Relaxed structures from a DFT study of an adlayer of cod on Cu(111)

They can include metastable forms and reference structures, such as a clean host or a free molecule. Learned potentials proposed many of the starting structures, and made any amorphous part.

A slab (C24Cu64H36), relaxed in rev-vdW-DF2 with the first 32 atoms held:
124
Lattice="10.2041 0 0 -5.102 8.837 0 0 0 27.5" pbc="T T F"
Cu 1.276 0.736 6
Cu 3.826 0.736 6
Cu 6.378 0.736 6
Cu 8.929 0.736 6
Cu 0 2.946 6
Cu 2.551 2.946 6
Cu 5.102 2.946 6
Cu 7.653 2.946 6
Cu -1.276 5.155 6
Cu 1.275 5.155 6
Cu 3.826 5.155 6
Cu 6.378 5.155 6
Cu -2.551 7.364 6
Cu 0 7.364 6
Cu 2.551 7.364 6
Cu 5.102 7.364 6
Cu 0 0 8.083
Cu 2.551 0 8.083
Cu 5.102 0 8.083
Cu 7.653 0 8.083
Cu -1.276 2.209 8.083
Cu 1.275 2.209 8.083
Cu 3.826 2.209 8.083
Cu 6.378 2.209 8.083
Cu -2.551 4.418 8.083
Cu 0 4.418 8.083
Cu 2.551 4.418 8.083
Cu 5.102 4.418 8.083
Cu -3.827 6.628 8.083
Cu -1.276 6.628 8.083
Cu 1.276 6.628 8.083
Cu 3.826 6.628 8.083
Cu -0.039 1.497 10.142
Cu 7.618 1.495 10.144
Cu -1.311 3.702 10.144
Cu 1.24 3.704 10.137
Cu 6.345 3.701 10.136
Cu -2.585 5.911 10.133
Cu -0.033 5.912 10.135
Cu -3.86 8.124 10.133
Cu 1.242 8.119 10.135
Cu 3.789 8.125 10.14
Cu 2.527 1.488 10.157
Cu 5.055 1.484 10.155
Cu 3.791 3.725 10.172
Cu 2.534 5.905 10.183
Cu 5.05 5.905 10.176
Cu -1.31 8.132 10.154
Cu 1.214 0.77 12.19
Cu 6.343 0.758 12.199
Cu 8.882 0.771 12.22
Cu -0.046 2.976 12.207
Cu 2.495 2.973 12.176
Cu 5.072 2.958 12.163
Cu 7.614 2.969 12.212
Cu -1.319 5.182 12.202
Cu 1.217 5.178 12.193
Cu 6.352 5.175 12.183
Cu -2.601 7.381 12.171
Cu -0.034 7.384 12.183
Cu 2.503 7.415 12.197
Cu 5.06 7.419 12.177
Cu 3.775 0.75 12.29
Cu 3.788 5.199 12.391
H 5.588 2.169 14.622
H 3.043 3.979 14.625
H 5.367 4.489 14.584
H 5.167 7.399 14.579
H -2.888 8.673 14.727
H 3.011 1.983 14.765
H -0.541 3.41 14.76
C 3.344 5.012 14.832
C 4.672 5.302 14.825
H 1.324 5.715 14.861
H -1.658 6.667 14.934
C -1.836 8.784 15.025
C 3.734 1.212 15.062
H -0.119 7.468 15.101
H 2.533 6.965 15.158
H 0.237 1.297 15.342
C 5.301 6.581 15.32
C 2.279 5.915 15.378
H 6.388 6.415 15.381
C -1.16 7.508 15.446
C 5.058 1.753 15.507
H 1.142 8.776 15.576
C -0.864 3.062 15.753
H -2.192 4.647 15.763
C 6.006 0.786 16.233
C -0.175 1.81 16.231
H 4.859 2.624 16.16
C -1.819 3.794 16.345
H 6.959 1.317 16.38
H 3.876 7.704 16.533
H 9.311 1.104 16.67
H 1.759 2.656 16.706
C 4.774 7.089 16.693
C 2.051 5.699 16.907
H 1.32 4.886 17.034
C -1.239 7.266 16.963
H 5.537 7.763 17.116
C 0.984 2.049 17.213
H -0.855 6.25 17.177
H 1.557 6.604 17.305
H -2.304 7.232 17.262
H 1.494 1.086 17.411
H 6.647 3.418 17.524
C 5.463 0.36 17.573
C 7.72 3.644 17.684
C 3.267 5.384 17.741
C 4.46 5.988 17.662
C -0.539 8.244 17.861
H 8.27 1.61 18.232
H -2.483 4.637 18.174
H 5.267 5.649 18.32
H 5.824 0.951 18.421
C 0.675 2.711 18.524
H 3.145 4.587 18.481
C 8.313 2.618 18.665
H -0.805 8.131 18.919
C -0.496 2.956 19.127
H 1.571 3.04 19.064
H 7.656 2.589 19.55
H -0.446 3.485 20.085

A slab (C24Cu64H36), relaxed in rev-vdW-DF2 with the first 32 atoms held:
124
Lattice="10.2041 0 0 -5.102 8.837 0 0 0 27.5" pbc="T T F"
Cu 1.276 0.736 6
Cu 3.826 0.736 6
Cu 6.378 0.736 6
Cu 8.929 0.736 6
Cu 0 2.946 6
Cu 2.551 2.946 6
Cu 5.102 2.946 6
Cu 7.653 2.946 6
Cu -1.276 5.155 6
Cu 1.275 5.155 6
Cu 3.826 5.155 6
Cu 6.378 5.155 6
Cu -2.551 7.364 6
Cu 0 7.364 6
Cu 2.551 7.364 6
Cu 5.102 7.364 6
Cu 0 0 8.083
Cu 2.551 0 8.083
Cu 5.102 0 8.083
Cu 7.653 0 8.083
Cu -1.276 2.209 8.083
Cu 1.275 2.209 8.083
Cu 3.826 2.209 8.083
Cu 6.378 2.209 8.083
Cu -2.551 4.418 8.083
Cu 0 4.418 8.083
Cu 2.551 4.418 8.083
Cu 5.102 4.418 8.083
Cu -3.827 6.628 8.083
Cu -1.276 6.628 8.083
Cu 1.276 6.628 8.083
Cu 3.826 6.628 8.083
Cu 5.07 1.506 10.125
Cu 1.233 3.698 10.139
Cu 3.791 3.704 10.137
Cu -2.59 5.905 10.125
Cu -0.033 5.908 10.13
Cu 2.512 5.914 10.146
Cu 5.057 5.919 10.13
Cu -1.312 8.123 10.13
Cu 1.245 8.117 10.133
Cu 3.787 8.126 10.143
Cu -0.008 1.481 10.189
Cu 2.492 1.485 10.173
Cu 7.62 1.524 10.171
Cu -1.338 3.689 10.175
Cu 6.362 3.694 10.171
Cu -3.865 8.148 10.175
Cu 6.326 0.743 12.149
Cu 3.81 0.759 12.148
Cu 8.876 0.759 12.18
Cu -0.066 2.984 12.187
Cu 2.497 2.984 12.182
Cu 5.045 2.982 12.187
Cu -1.313 5.199 12.171
Cu 1.224 5.183 12.197
Cu 3.767 5.189 12.199
Cu 6.305 5.226 12.155
Cu -2.574 7.366 12.153
Cu -0.044 7.385 12.192
Cu 2.497 7.386 12.219
Cu 5.045 7.404 12.192
Cu 1.263 0.743 12.482
Cu 7.579 3.01 12.473
H 3.1 1.003 14.484
C 2.02 1.213 14.476
C 6.571 3.168 14.473
H 6.151 4.181 14.548
H -2.399 7.347 14.537
C 1.201 0.082 14.555
H 5.813 1.119 14.578
C 7.966 3.106 14.572
H 2.236 8.459 14.641
H 0.154 0.262 14.829
H 8.398 2.112 14.768
H 2.175 3.356 14.827
H 4.645 2.379 15
H -0.47 4.328 14.998
H -2.013 5.195 15.045
H 4.189 7.221 14.986
C 5.705 2.09 15.091
H 0.561 2.658 15.08
H 6.212 6.808 15.101
C -3.288 7.655 15.12
C 1.637 2.47 15.205
H 0.265 6.581 15.188
C -1.53 4.233 15.28
C 2.159 7.578 15.292
C 3.281 6.872 15.485
H 0.199 8.22 15.797
H 4.206 4.996 15.933
C 0.793 7.294 15.853
H 2.477 5.051 16.244
C 3.4 5.638 16.328
H -1.906 8.574 16.508
H 7.092 1.438 16.627
C 6.106 1.933 16.586
C -2.83 7.976 16.576
C 1.964 2.264 16.72
H 3.033 1.996 16.803
C -1.648 3.926 16.807
H -1.306 2.887 16.963
H 5.391 1.256 17.083
H -2.571 7.036 17.09
H 1.845 3.232 17.235
C 6.138 3.253 17.303
H 0.943 5.676 17.309
C 0.748 6.757 17.309
C 1.103 1.236 17.407
C 7.173 4.106 17.377
H -0.946 4.573 17.355
C -3.865 8.738 17.359
H -0.282 6.88 17.682
H 5.198 3.562 17.771
C 3.713 5.928 17.821
H 7 5.05 17.906
H 4.793 6.13 17.912
H -4.611 8.14 17.891
H 0.264 1.632 17.989
C 1.7 7.437 18.251
H 3.546 4.999 18.401
C 2.968 7.067 18.47
H 1.32 8.309 18.793
H 3.543 7.646 19.201

A slab (C24Cu64H36), relaxed in rev-vdW-DF2 with the first 32 atoms held:
124
Lattice="10.2041 0 0 -5.102 8.837 0 0 0 27.5" pbc="T T F"
Cu 1.276 0.736 6
Cu 3.826 0.736 6
Cu 6.378 0.736 6
Cu 8.929 0.736 6
Cu 0 2.946 6
Cu 2.551 2.946 6
Cu 5.102 2.946 6
Cu 7.653 2.946 6
Cu -1.276 5.155 6
Cu 1.275 5.155 6
Cu 3.826 5.155 6
Cu 6.378 5.155 6
Cu -2.551 7.364 6
Cu 0 7.364 6
Cu 2.551 7.364 6
Cu 5.102 7.364 6
Cu 0 0 8.083
Cu 2.551 0 8.083
Cu 5.102 0 8.083
Cu 7.653 0 8.083
Cu -1.276 2.209 8.083
Cu 1.275 2.209 8.083
Cu 3.826 2.209 8.083
Cu 6.378 2.209 8.083
Cu -2.551 4.418 8.083
Cu 0 4.418 8.083
Cu 2.551 4.418 8.083
Cu 5.102 4.418 8.083
Cu -3.827 6.628 8.083
Cu -1.276 6.628 8.083
Cu 1.276 6.628 8.083
Cu 3.826 6.628 8.083
Cu -0.04 1.501 10.143
Cu 7.617 1.493 10.142
Cu 1.236 3.697 10.145
Cu 3.794 3.699 10.139
Cu 6.346 3.699 10.141
Cu -2.584 5.905 10.135
Cu -0.035 5.907 10.139
Cu 2.517 5.911 10.147
Cu 5.069 5.91 10.147
Cu -3.863 8.118 10.133
Cu 1.245 8.12 10.141
Cu 3.791 8.121 10.149
Cu 2.534 1.478 10.173
Cu 5.051 1.48 10.182
Cu -1.309 3.698 10.151
Cu -1.31 8.136 10.171
Cu 1.2 0.754 12.164
Cu 6.358 0.752 12.202
Cu 8.881 0.761 12.215
Cu -0.046 2.977 12.236
Cu 2.509 2.98 12.176
Cu 5.07 2.98 12.187
Cu 7.61 2.966 12.211
Cu -1.32 5.178 12.199
Cu 1.236 5.178 12.205
Cu 3.785 5.175 12.199
Cu 6.338 5.175 12.213
Cu -2.613 7.367 12.165
Cu -0.021 7.37 12.18
Cu 2.513 7.386 12.217
Cu 5.054 7.384 12.207
Cu 3.797 0.739 12.379
H -2.766 8.643 14.405
H 2.929 2.049 14.489
H 3.899 5.675 14.542
C 3.365 0.024 14.725
H 0.512 0.954 14.722
H 5.64 2.274 14.696
H -1.293 6.782 14.687
C 3.702 1.339 14.807
H 0.076 7.762 15.188
H 1.51 3.274 15.255
H -0.075 4.913 15.315
H 1.766 6.114 15.276
C -1.013 7.669 15.283
H 7.822 2.959 15.372
C 4.893 1.981 15.463
C 0.493 2.932 15.485
C -0.437 3.9 15.522
H -2.404 4.704 15.483
C 3.796 5.931 15.61
H 8.424 1.172 15.682
C 0.372 1.456 15.707
H 4.537 2.931 15.903
C -1.896 3.807 15.875
H 5.688 5.074 15.992
C 2.555 6.198 16.035
H 5.684 6.825 15.993
H 6.104 0.289 16.116
C 9.277 0.927 16.329
H 1.229 1.13 16.326
C 5.103 5.946 16.34
H 4.225 8.664 16.329
C 5.591 1.153 16.559
H -2.521 7.152 16.735
C -1.446 7.409 16.739
H 6.388 1.772 16.991
H -0.941 6.492 17.098
C -2.141 3.75 17.395
C 2.095 6.563 17.423
H 1.135 7.095 17.355
H 6.973 3.808 17.578
C 4.66 0.748 17.671
C 9.093 1.411 17.742
C -1.244 8.512 17.739
H -1.735 4.67 17.853
H 1.105 4.691 17.871
C 5.062 5.935 17.881
H 2.778 7.276 17.903
C 8.611 2.586 18.171
H 6.102 5.956 18.246
C 1.882 5.334 18.326
H 4.602 6.86 18.254
C 4.383 4.708 18.441
H 9.45 0.721 18.517
H 4.627 1.438 18.522
C 3.075 4.467 18.608
H -1.847 8.403 18.648
H 5.063 3.894 18.721
H 2.812 3.484 19.02
H 8.592 2.74 19.256
H 1.451 5.67 19.29

A slab (C24Cu64H36), relaxed in rev-vdW-DF2 with the first 32 atoms held:
124
Lattice="10.2041 0 0 -5.102 8.837 0 0 0 27.5" pbc="T T F"
Cu 1.276 0.736 6
Cu 3.826 0.736 6
Cu 6.378 0.736 6
Cu 8.929 0.736 6
Cu 0 2.946 6
Cu 2.551 2.946 6
Cu 5.102 2.946 6
Cu 7.653 2.946 6
Cu -1.276 5.155 6
Cu 1.275 5.155 6
Cu 3.826 5.155 6
Cu 6.378 5.155 6
Cu -2.551 7.364 6
Cu 0 7.364 6
Cu 2.551 7.364 6
Cu 5.102 7.364 6
Cu 0 0 8.083
Cu 2.551 0 8.083
Cu 5.102 0 8.083
Cu 7.653 0 8.083
Cu -1.276 2.209 8.083
Cu 1.275 2.209 8.083
Cu 3.826 2.209 8.083
Cu 6.378 2.209 8.083
Cu -2.551 4.418 8.083
Cu 0 4.418 8.083
Cu 2.551 4.418 8.083
Cu 5.102 4.418 8.083
Cu -3.827 6.628 8.083
Cu -1.276 6.628 8.083
Cu 1.276 6.628 8.083
Cu 3.826 6.628 8.083
Cu -0.034 1.493 10.142
Cu 2.519 1.492 10.139
Cu 5.064 1.495 10.147
Cu 7.614 1.491 10.136
Cu -1.309 3.701 10.144
Cu 1.241 3.699 10.147
Cu 3.795 3.697 10.144
Cu 6.337 3.7 10.143
Cu -2.589 5.915 10.139
Cu -0.035 5.913 10.139
Cu 2.522 5.913 10.137
Cu -1.317 8.121 10.143
Cu 1.245 8.119 10.136
Cu 5.065 5.937 10.182
Cu -3.886 8.112 10.188
Cu 3.815 8.11 10.184
Cu 1.237 0.793 12.181
Cu 3.783 0.76 12.204
Cu 6.329 0.756 12.183
Cu 8.876 0.797 12.177
Cu -0.043 2.977 12.22
Cu 2.508 2.97 12.215
Cu 5.058 2.965 12.233
Cu 7.611 2.973 12.199
Cu -1.319 5.18 12.189
Cu 1.228 5.18 12.181
Cu 3.772 5.153 12.176
Cu 6.349 5.158 12.183
Cu -2.591 7.388 12.201
Cu -0.047 7.392 12.199
Cu 2.499 7.384 12.192
Cu 5.055 7.401 12.467
H -0.057 5.486 14.521
C 4.31 7.408 14.524
C 5.704 7.396 14.547
H 3.762 5.297 14.623
H 3.848 8.393 14.649
H 1.522 8.791 14.558
H 6.18 6.414 14.672
H 7.363 2.34 14.934
H -2.707 8.576 14.906
H 0.875 0.662 14.984
H -2.465 4.783 15.124
C 3.543 6.254 15.135
H 2.456 6.414 15.056
C -3.763 8.524 15.22
H 5.626 3.813 15.332
H 1.486 3.984 15.348
C 6.444 1.907 15.357
C -0.366 4.909 15.406
C 6.534 0.429 15.564
C 5.433 2.761 15.579
H 3.617 1.591 15.745
H -1.889 6.316 15.757
H -0.643 8.682 15.815
H 3.413 3.318 15.918
C 0.532 4.038 15.886
C -1.758 5.223 15.859
H 7.498 0.222 16.062
C 4.082 2.485 16.181
H 0.523 7.463 16.289
C 0.316 8.546 16.335
H 4.994 5.689 16.64
C 3.986 6.135 16.625
C -3.832 8.246 16.757
H -3.426 7.236 16.93
H 1.125 2.309 16.969
H -0.585 2.659 17.119
C 0.404 3.134 17.082
H 3.311 5.433 17.142
H 1.959 0.104 17.266
C -2.16 4.798 17.283
C 4 7.459 17.343
H 8.036 3.704 17.365
H 6.997 5.103 17.447
C 5 8.357 17.375
C 4.119 2.381 17.716
C 5.351 0.112 17.786
H 9.903 0.453 17.913
H 3.071 7.73 17.857
H 3.081 2.372 18.099
H 4.557 3.314 18.123
C 4.841 1.222 18.338
C -1.3 5.444 18.336
C 0.712 3.837 18.42
H 1.77 4.158 18.406
H 0.719 8.24 18.477
H -1.689 6.385 18.744
C -0.109 5.039 18.795
H 0.657 3.091 19.237
H 4.936 1.309 19.427
H 0.357 5.665 19.565

A slab (C32Cu64H48), relaxed in rev-vdW-DF2 with the first 32 atoms held:
144
Lattice="10.2041 0 0 -5.102 8.837 0 0 0 27.5" pbc="T T F"
Cu 1.276 0.736 6
Cu 3.826 0.736 6
Cu 6.378 0.736 6
Cu 8.929 0.736 6
Cu 0 2.946 6
Cu 2.551 2.946 6
Cu 5.102 2.946 6
Cu 7.653 2.946 6
Cu -1.276 5.155 6
Cu 1.275 5.155 6
Cu 3.826 5.155 6
Cu 6.378 5.155 6
Cu -2.551 7.364 6
Cu 0 7.364 6
Cu 2.551 7.364 6
Cu 5.102 7.364 6
Cu 0 0 8.083
Cu 2.551 0 8.083
Cu 5.102 0 8.083
Cu 7.653 0 8.083
Cu -1.276 2.209 8.083
Cu 1.275 2.209 8.083
Cu 3.826 2.209 8.083
Cu 6.378 2.209 8.083
Cu -2.551 4.418 8.083
Cu 0 4.418 8.083
Cu 2.551 4.418 8.083
Cu 5.102 4.418 8.083
Cu -3.827 6.628 8.083
Cu -1.276 6.628 8.083
Cu 1.276 6.628 8.083
Cu 3.826 6.628 8.083
Cu 2.521 1.5 10.113
Cu -1.306 3.71 10.113
Cu 5.072 5.919 10.113
Cu 1.245 8.128 10.113
Cu -0.062 1.491 10.159
Cu 5.066 1.533 10.169
Cu 7.642 1.482 10.163
Cu 1.24 3.742 10.169
Cu 3.815 3.692 10.163
Cu 6.316 3.7 10.159
Cu -0.011 5.901 10.163
Cu 2.489 5.909 10.159
Cu -2.587 5.951 10.169
Cu -3.838 8.11 10.163
Cu -1.338 8.118 10.159
Cu 3.791 8.16 10.169
Cu 1.236 0.771 12.104
Cu 6.324 0.776 12.142
Cu 2.497 2.986 12.142
Cu 7.613 2.98 12.104
Cu -1.329 5.195 12.142
Cu 3.787 5.19 12.104
Cu -0.04 7.399 12.104
Cu 5.049 7.404 12.142
Cu 3.793 0.782 12.163
Cu -0.034 2.991 12.163
Cu 6.344 5.2 12.163
Cu 2.517 7.409 12.163
Cu 8.9 0.775 12.551
Cu 5.074 2.984 12.552
Cu 1.247 5.193 12.552
Cu -2.579 7.402 12.553
H 2.201 1.643 14.243
H -1.626 3.852 14.242
H 4.752 6.062 14.242
H 0.925 8.27 14.242
H 0.882 0.502 14.479
C 9.099 1.745 14.501
H 7.26 2.712 14.48
C 5.272 3.955 14.501
H 3.433 4.921 14.477
C 1.445 6.163 14.502
H -0.394 7.13 14.477
C -2.381 8.372 14.503
H 7.424 0.504 14.683
H -0.053 1.86 14.715
H 3.597 2.714 14.683
H 6.324 4.069 14.716
H -0.23 4.922 14.683
H 2.497 6.278 14.717
H -4.057 7.132 14.683
H -1.329 8.486 14.719
C 8.508 0.514 14.79
C 1.898 0.745 14.805
C 4.681 2.723 14.789
C 8.277 2.955 14.804
C 0.854 4.932 14.79
C 4.449 5.164 14.803
C -2.972 7.141 14.79
C 0.622 7.373 14.803
H 6.251 1.446 15.441
H 2.424 3.656 15.442
H -1.405 5.861 15.442
H 4.975 8.072 15.442
H 4.658 0.753 15.491
H 0.832 2.962 15.493
H 7.206 5.171 15.495
H 3.381 7.381 15.493
C 5.216 1.659 15.697
C 1.389 3.869 15.699
C -2.439 6.077 15.699
C 3.94 8.287 15.699
C 1.91 1.03 16.349
C 8.29 3.239 16.348
C 4.46 5.447 16.347
C 0.634 7.657 16.348
H 1.016 1.603 16.596
H 2.78 1.636 16.605
H -1.043 3.845 16.603
H 7.397 3.812 16.597
H 3.566 6.02 16.595
H 5.329 6.054 16.604
H -0.26 8.23 16.595
H 1.504 8.263 16.603
H 7.41 1.352 16.663
H 3.581 3.558 16.662
H -0.246 5.769 16.663
H -4.072 7.979 16.664
C 8.259 1.928 17.017
C 4.43 4.136 17.016
C 0.603 6.346 17.017
C -3.223 8.555 17.018
C 5.146 1.904 17.279
C 1.319 4.115 17.281
C -2.509 6.323 17.281
C 3.869 8.532 17.281
C 9.169 1.147 17.604
C 5.342 3.357 17.602
C 1.515 5.567 17.603
C -2.312 7.776 17.604
H 4.167 1.574 17.653
H 0.341 3.784 17.656
H 6.717 5.994 17.656
H 2.89 8.204 17.654
H 5.878 1.254 17.773
H 2.051 3.465 17.776
H -1.777 5.672 17.776
H 4.6 7.88 17.776
H -0.115 1.505 18.065
H 6.262 3.716 18.061
H 2.435 5.926 18.064
H -1.391 8.134 18.063

A slab (C32Cu64H48), relaxed in rev-vdW-DF2 with the first 32 atoms held:
144
Lattice="10.2041 0 0 -5.102 8.837 0 0 0 27.5" pbc="T T F"
Cu 1.276 0.736 6
Cu 3.826 0.736 6
Cu 6.378 0.736 6
Cu 8.929 0.736 6
Cu 0 2.946 6
Cu 2.551 2.946 6
Cu 5.102 2.946 6
Cu 7.653 2.946 6
Cu -1.276 5.155 6
Cu 1.275 5.155 6
Cu 3.826 5.155 6
Cu 6.378 5.155 6
Cu -2.551 7.364 6
Cu 0 7.364 6
Cu 2.551 7.364 6
Cu 5.102 7.364 6
Cu 0 0 8.083
Cu 2.551 0 8.083
Cu 5.102 0 8.083
Cu 7.653 0 8.083
Cu -1.276 2.209 8.083
Cu 1.275 2.209 8.083
Cu 3.826 2.209 8.083
Cu 6.378 2.209 8.083
Cu -2.551 4.418 8.083
Cu 0 4.418 8.083
Cu 2.551 4.418 8.083
Cu 5.102 4.418 8.083
Cu -3.827 6.628 8.083
Cu -1.276 6.628 8.083
Cu 1.276 6.628 8.083
Cu 3.826 6.628 8.083
Cu 7.62 1.486 10.113
Cu 3.794 3.696 10.113
Cu -0.033 5.905 10.113
Cu -3.86 8.114 10.113
Cu -0.039 1.519 10.171
Cu 2.537 1.469 10.163
Cu 5.038 1.476 10.157
Cu -1.29 3.678 10.163
Cu 1.212 3.685 10.157
Cu 6.339 3.728 10.171
Cu -2.615 5.894 10.158
Cu 2.512 5.938 10.171
Cu 5.088 5.887 10.163
Cu -1.314 8.147 10.171
Cu 1.261 8.096 10.163
Cu 3.763 8.104 10.157
Cu 1.218 0.748 12.141
Cu 6.333 0.748 12.106
Cu 2.507 2.957 12.106
Cu 7.596 2.958 12.141
Cu -1.32 5.166 12.106
Cu 3.769 5.167 12.141
Cu -0.057 7.376 12.141
Cu 5.058 7.375 12.106
Cu 8.888 0.751 12.161
Cu 5.061 2.96 12.162
Cu 1.234 5.169 12.161
Cu -2.592 7.378 12.162
Cu 3.791 0.739 12.548
Cu -0.036 2.948 12.548
Cu 6.342 5.158 12.548
Cu 2.515 7.367 12.548
H 7.273 1.539 14.254
H 3.447 3.748 14.255
H -0.381 5.957 14.255
H -4.207 8.166 14.255
H 5.954 0.397 14.485
C 3.967 1.642 14.515
H 2.128 2.607 14.485
C 0.141 3.851 14.514
H -1.699 4.815 14.485
C 6.518 6.061 14.515
H 4.679 7.025 14.486
C 2.692 8.27 14.514
H 2.295 0.393 14.675
H 5.017 1.756 14.738
H 8.673 2.602 14.675
H 1.191 3.965 14.738
H 4.846 4.811 14.675
H -2.636 6.174 14.738
H 1.02 7.021 14.675
H 3.742 8.384 14.737
C 3.378 0.409 14.795
C 6.969 0.641 14.814
C -0.449 2.619 14.796
C 3.142 2.85 14.815
C 5.929 4.828 14.796
C -0.684 5.059 14.815
C 2.103 7.037 14.795
C 5.693 7.269 14.815
H 1.121 1.338 15.445
H 7.497 3.546 15.446
H 3.671 5.756 15.445
H -0.155 7.966 15.445
H 9.732 0.646 15.495
H 5.904 2.856 15.495
H 2.079 5.065 15.495
H -1.747 7.274 15.495
C 0.085 1.552 15.701
C 6.462 3.761 15.702
C 2.636 5.971 15.701
C -1.19 8.18 15.701
C 6.978 0.921 16.359
C 3.15 3.13 16.359
C -0.676 5.34 16.359
C 5.702 7.549 16.359
H 6.083 1.493 16.608
H 7.846 1.527 16.618
H 2.255 3.702 16.608
H 4.019 3.737 16.619
H -1.571 5.911 16.608
H 0.192 5.946 16.619
H 4.807 8.121 16.608
H -3.634 8.155 16.619
H 2.277 1.237 16.662
H -1.55 3.446 16.662
H 4.828 5.656 16.662
H 1.002 7.865 16.661
C 3.121 1.816 17.023
C -0.706 4.025 17.023
C 5.672 6.235 17.023
C 1.846 8.444 17.023
C 0.014 1.795 17.284
C 6.391 4.005 17.284
C 2.565 6.214 17.283
C -1.261 8.423 17.284
C 4.032 1.038 17.611
C 0.205 3.247 17.612
C 6.583 5.456 17.612
C 2.757 7.666 17.611
H 9.24 1.461 17.656
H 5.413 3.671 17.657
H 1.587 5.88 17.656
H -2.239 8.089 17.656
H 0.747 1.146 17.778
H 7.124 3.355 17.778
H 3.298 5.564 17.777
H -0.528 7.773 17.777
H 4.949 1.398 18.078
H 1.122 3.607 18.078
H -2.704 5.816 18.079
H 3.673 8.025 18.079

A slab (C32Cu64H48), relaxed in rev-vdW-DF2 with the first 32 atoms held:
144
Lattice="10.2041 0 0 -5.102 8.837 0 0 0 27.5" pbc="T T F"
Cu 1.276 0.736 6
Cu 3.826 0.736 6
Cu 6.378 0.736 6
Cu 8.929 0.736 6
Cu 0 2.946 6
Cu 2.551 2.946 6
Cu 5.102 2.946 6
Cu 7.653 2.946 6
Cu -1.276 5.155 6
Cu 1.275 5.155 6
Cu 3.826 5.155 6
Cu 6.378 5.155 6
Cu -2.551 7.364 6
Cu 0 7.364 6
Cu 2.551 7.364 6
Cu 5.102 7.364 6
Cu 0 0 8.083
Cu 2.551 0 8.083
Cu 5.102 0 8.083
Cu 7.653 0 8.083
Cu -1.276 2.209 8.083
Cu 1.275 2.209 8.083
Cu 3.826 2.209 8.083
Cu 6.378 2.209 8.083
Cu -2.551 4.418 8.083
Cu 0 4.418 8.083
Cu 2.551 4.418 8.083
Cu 5.102 4.418 8.083
Cu -3.827 6.628 8.083
Cu -1.276 6.628 8.083
Cu 1.276 6.628 8.083
Cu 3.826 6.628 8.083
Cu -0.037 1.497 10.14
Cu 2.517 1.489 10.138
Cu 7.622 1.494 10.134
Cu 1.234 3.706 10.127
Cu 2.52 5.91 10.126
Cu 5.071 5.913 10.131
Cu -3.861 8.116 10.141
Cu -1.31 8.12 10.136
Cu 1.24 8.117 10.127
Cu 3.792 8.125 10.142
Cu 5.064 1.518 10.178
Cu -1.313 3.737 10.177
Cu 3.816 3.688 10.181
Cu 6.324 3.686 10.177
Cu -2.566 5.896 10.186
Cu -0.061 5.902 10.172
Cu 6.356 0.748 12.16
Cu 1.22 0.763 12.209
Cu 3.763 0.763 12.184
Cu 8.892 0.759 12.212
Cu -0.048 2.971 12.192
Cu 2.468 2.969 12.158
Cu 7.629 2.961 12.168
Cu 1.256 5.189 12.162
Cu 3.78 5.196 12.179
Cu 6.299 5.175 12.165
Cu -2.601 7.406 12.187
Cu -0.036 7.407 12.167
Cu 2.511 7.389 12.2
Cu 5.051 7.398 12.197
Cu 5.058 2.951 12.464
Cu -1.324 5.199 12.497
H 3.783 1.686 14.527
C 4.839 1.993 14.467
H 0.652 8.836 14.54
C 5.072 3.374 14.56
C -1.133 4.658 14.587
C -1.498 6.009 14.561
H -1.948 3.936 14.736
H -0.665 6.721 14.656
H -3.114 7.482 14.698
H 0.537 3.251 14.753
H 6.112 3.657 14.772
H 3.029 3.979 14.845
H 4.154 5.352 14.793
H 0.97 4.968 14.932
H 6.584 5.8 14.91
H 6.84 1.337 14.968
C 5.799 0.976 15.053
C 4.037 4.312 15.146
C -2.81 6.513 15.13
C 0.195 4.216 15.166
H 4.468 0.255 16.646
C 5.437 0.776 16.572
C 0.049 4.086 16.733
C 4.137 4.283 16.72
C -2.672 6.674 16.697
H -0.57 3.2 16.949
H -2.075 7.574 16.919
H 6.204 0.137 17.035
H 3.248 2.276 16.964
H 5.055 4.806 17.034
H 8.544 0.595 17.127
C 5.331 2.15 17.147
C 4.183 2.842 17.099
H 3.283 4.842 17.133
H -3.679 6.826 17.119
H 6.274 2.709 17.23
H 1.048 3.92 17.171
H -2.564 4.519 17.162
C -0.634 5.334 17.195
C -1.973 5.446 17.185
H -0.035 6.256 17.158
H 0.03 0.837 17.637
H 2.26 7.355 17.726
C 9.247 0.472 17.968
C 3.068 7.097 18.426
C 4.153 7.886 18.454
H 8.537 2.38 18.85
H 6.648 0.681 19.16
C 8.749 1.356 19.198
H 4.92 7.659 19.208
H 1.72 0.276 19.298
H 2.046 5.376 19.334
C 2.653 6.257 19.601
H 2.34 2.594 19.707
C -2.427 8.766 19.717
C 7.556 0.648 19.777
H -2.936 6.628 19.755
H -0.638 1.414 19.937
C 3.578 0.864 20.055
H 4.025 3.01 20.117
H 0.821 7.386 20.052
H 3.537 5.906 20.16
C 3.21 2.297 20.319
C -2.466 7.412 20.37
H 4.504 0.532 20.545
C 1.792 7.206 20.543
H -1.448 7.07 20.621
C 2.565 8.49 20.671
H 3.496 8.419 21.252
H 1.606 6.69 21.498
H -4.354 7.706 21.474
H 0.902 1.282 21.633
C -3.287 7.58 21.723
C 2.806 2.372 21.854
C 1.893 1.204 22.103
H 2.348 3.353 22.058
H -3.184 6.659 22.318
C -2.756 8.813 22.397
H 3.721 2.288 22.461
H -1.738 8.724 22.8
